Relaxed structures from a DFT study of anatase TiO2 with 2 Dy for Ti and 1 O vacancy in 12 formula units; lowest arrangement found, stress-free

They can include metastable forms, forms that only their symmetry keeps from distorting, and reference structures, such as a clean host or a free molecule. Many lattices were held, and may come from another functional. Learned potentials proposed many of the starting structures, and made any amorphous part.

A crystal, started in the anatase structure (2 Dy, 23 O and 10 Ti atoms), loosely relaxed in PBEsol with the lattice free:
35
Lattice="7.3939 -0.112 -0.0264 1.7596 5.134 5.3853 1.9542 -5.4121 5.6531" pbc="T T T"
Ti 3.676 -0.142 0.246
Ti 7.331 0.024 0.2
O 3.883 -0.202 2.071
O 7.296 -0.022 2.229
Ti 3.699 -2.081 2.4
Ti 7.465 -1.895 2.601
Ti 7.165 1.876 2.616
O 5.55 -2.1 2.822
Dy 3.471 1.799 2.896
O 1.915 -1.627 2.961
O 5.621 1.66 3.635
O 1.31 2.145 3.578
O 3.689 -2.794 4.306
O 7.404 -2.278 4.492
Ti 5.521 -2.495 4.829
O 2.95 0.631 4.956
Dy 2.039 -1.634 5.207
O 5.151 -0.791 5.383
O 7.427 0.569 5.505
Ti 5.655 0.943 5.484
Ti 8.988 1.512 5.525
O 5.33 3.05 5.849
O 9.191 3.27 5.978
O 5.559 -3.557 6.336
O 9.226 -3.572 6.372
O 5.347 1.132 7.333
O 9.292 1.286 7.459
O 9.06 -1.548 7.811
O 5.704 -1.494 8.349
Ti 9.195 -0.06 8.768
Ti 5.527 0.1 8.935
O 3.627 0.225 9.327
O 7.417 0.478 9.362
O 9.199 -0.522 10.717
O 5.509 -0.273 10.895

A crystal, started in the anatase structure (2 Dy, 23 O and 10 Ti atoms), loosely relaxed in PBEsol with the lattice free:
35
Lattice="7.1574 -0.0352 -0.7181 1.3077 5.1354 4.6805 1.358 -5.7002 5.327" pbc="T T T"
Ti 0.272 -0.088 0.417
O 2.304 0.188 0.932
O 6.52 -0.006 1.408
Ti 6.734 1.861 1.843
Ti 3.07 1.727 1.88
Ti 6.775 -1.893 2.225
Dy 2.844 -1.645 2.232
O 4.924 2.135 2.446
O 5.004 -1.829 2.705
O 1.468 2.135 2.885
O 3.425 0.617 3.449
O 1.207 -1.052 3.687
O 6.786 1.345 3.764
O 6.87 -2.529 4.05
O 3.153 -2.593 4.285
Ti 5.013 1.431 4.25
Ti 5.037 -2.306 4.646
O 4.985 3.3 4.766
Dy 1.782 1.229 4.922
O 5.255 -0.457 5.07
Ti 1.565 -2.161 5.281
O 5.415 -4.066 5.446
O 1.924 3.31 5.795
O 1.561 -3.932 5.984
O 2.396 -0.603 6.046
O 3.987 1.407 6.056
O 7.895 -1.992 6.437
O 8.187 1.289 6.465
O 4.362 -2.195 6.551
Ti 4.345 -0.322 6.765
Ti 8.611 -0.397 7.072
O 5.868 -0.241 7.836
O 3.23 -0.396 8.46
O 8.287 -0.837 8.919
Ti 6.464 -0.644 9.452

A crystal, started in the anatase structure (2 Dy, 23 O and 10 Ti atoms), loosely relaxed in PBEsol with the lattice free:
35
Lattice="7.4073 -0.1231 -0.0253 1.7414 5.6774 5.361 1.9261 -5.3959 4.9464" pbc="T T T"
O 7.265 -0.28 1.888
O 3.679 -0.352 2.12
Ti 7.382 1.788 2.493
Dy 3.51 -2.631 2.581
Ti 3.674 1.424 2.601
Ti 7.262 -1.838 2.785
O 1.8 1.616 2.893
O 5.584 1.484 3.027
O 5.608 -2.619 3.242
O 1.603 -1.924 3.332
O 2.144 4.035 4.364
O 3.725 1.805 4.511
O 7.421 2.064 4.506
O 7.137 -1.294 4.714
O 3.746 -1.635 4.773
Ti 9.294 -5.336 4.917
Ti 1.876 2.299 4.916
Ti 5.591 1.857 5
Ti 5.54 -2.061 5.173
Ti 1.914 -1.436 5.168
O 9.253 0.216 5.442
O 9.175 -3.582 5.487
Ti 5.461 5.396 5.502
O 5.86 -3.801 5.614
O 5.411 3.492 5.766
O 5.61 0.961 6.569
O 9.227 2.495 6.766
O 5.488 -1.819 7.082
O 9.308 -1.768 7.081
Dy 9.187 0.368 7.662
Ti 5.378 -0.298 8.161
O 3.907 1.019 8.394
O 7.192 -0.092 8.46
O 9.249 0.034 9.918
O 5.57 0.319 10.166

A crystal, started in the anatase structure (2 Dy, 23 O and 10 Ti atoms), relaxed in PBEsol with the lattice free:
35
Lattice="7.1837 0.2718 -0.8627 1.4535 5.4796 5.1287 1.0469 -5.3067 5.0914" pbc="T T T"
Dy 0.928 0.01 0.157
O 6.753 0.404 1.324
Ti 6.556 -1.454 1.642
Ti 6.483 2.192 1.673
O 2.534 -0.113 1.925
Ti 2.922 1.76 2.114
Ti 3.425 -1.653 2.406
O 4.776 1.844 2.412
O 7.766 -1.599 2.957
O 5.181 -1.551 3.054
O 6.963 2.26 3.576
O 2.68 1.896 3.949
O 4.068 4.489 4.112
O 3.06 -1.76 4.27
Ti 8.525 2.136 4.464
Dy 4.927 2.351 4.635
Ti 4.944 -1.675 4.947
O 4.543 -3.755 5.189
O 6.737 -2.221 5.238
O 5.023 0.162 5.324
Ti 1.455 -1.733 5.446
O 6.056 4.133 5.735
O 1.646 0.065 5.797
O 1.876 3.515 5.985
O 2.116 -3.335 6.3
O 7.805 2.122 6.291
O 4.161 -1.639 6.735
O 8.365 -1.305 6.74
O 4.453 2.224 6.826
Ti 8.372 0.474 7.087
Ti 4.652 0.149 7.247
O 6.435 0.438 7.653
O 3.082 0.524 8.173
O 8.44 0.497 8.971
Ti 6.692 0.221 9.596

A crystal, started in the anatase structure (2 Dy, 23 O and 10 Ti atoms), relaxed in r2SCAN+rVV10 with the lattice free:
35
Lattice="7.1819 0.2687 -0.8777 1.4423 5.4625 5.142 1.0413 -5.3028 5.1174" pbc="T T T"
Dy 0.93 0.007 0.153
O 6.752 0.398 1.327
Ti 6.542 -1.463 1.635
Ti 6.478 2.182 1.671
O 2.53 -0.114 1.936
Ti 2.915 1.763 2.119
Ti 3.412 -1.652 2.42
O 4.77 1.836 2.415
O 7.767 -1.625 2.944
O 5.174 -1.555 3.061
O 6.964 2.228 3.578
O 2.666 1.887 3.952
O 4.062 4.47 4.124
O 3.056 -1.765 4.281
Ti 8.524 2.113 4.464
Dy 4.932 2.33 4.647
Ti 4.941 -1.684 4.957
O 4.529 -3.757 5.21
O 6.733 -2.226 5.249
O 5.022 0.15 5.338
Ti 1.441 -1.744 5.45
O 1.646 0.045 5.823
O 6.055 4.129 5.751
O 1.859 3.497 6.006
O 2.102 -3.33 6.323
O 7.772 2.1 6.289
O 4.15 -1.641 6.752
O 8.349 -1.311 6.791
O 4.427 2.215 6.836
Ti 8.354 0.465 7.111
Ti 4.633 0.146 7.267
O 6.409 0.437 7.683
O 3.067 0.521 8.203
O 8.42 0.51 8.997
Ti 6.676 0.209 9.626

A crystal, started in the anatase structure (2 Dy, 23 O and 10 Ti atoms), relaxed in LDA with the lattice free:
35
Lattice="7.1073 0.2673 -0.8627 1.4311 5.4321 5.0845 1.0329 -5.2658 5.0525" pbc="T T T"
Dy 0.926 0.011 0.156
O 6.676 0.394 1.295
Ti 6.474 -1.445 1.618
Ti 6.42 2.171 1.65
O 2.499 -0.115 1.909
Ti 2.883 1.747 2.093
Ti 3.373 -1.65 2.384
O 4.726 1.832 2.379
O 7.674 -1.582 2.93
O 5.117 -1.547 3.027
O 6.897 2.246 3.531
O 2.666 1.876 3.922
O 4.02 4.445 4.056
O 3.014 -1.762 4.236
Ti 8.447 2.115 4.421
Dy 4.883 2.319 4.591
Ti 4.883 -1.673 4.904
O 4.479 -3.728 5.151
O 6.665 -2.216 5.176
O 4.975 0.152 5.276
Ti 1.433 -1.72 5.412
O 5.976 4.091 5.691
O 1.649 0.068 5.766
O 1.873 3.479 5.946
O 7.692 2.102 6.221
O 2.087 -3.313 6.264
O 4.093 -1.627 6.68
O 8.26 -1.293 6.67
O 4.389 2.185 6.762
Ti 8.269 0.476 7.017
Ti 4.59 0.148 7.187
O 6.361 0.452 7.592
O 3.037 0.534 8.114
O 8.347 0.468 8.898
Ti 6.613 0.213 9.515
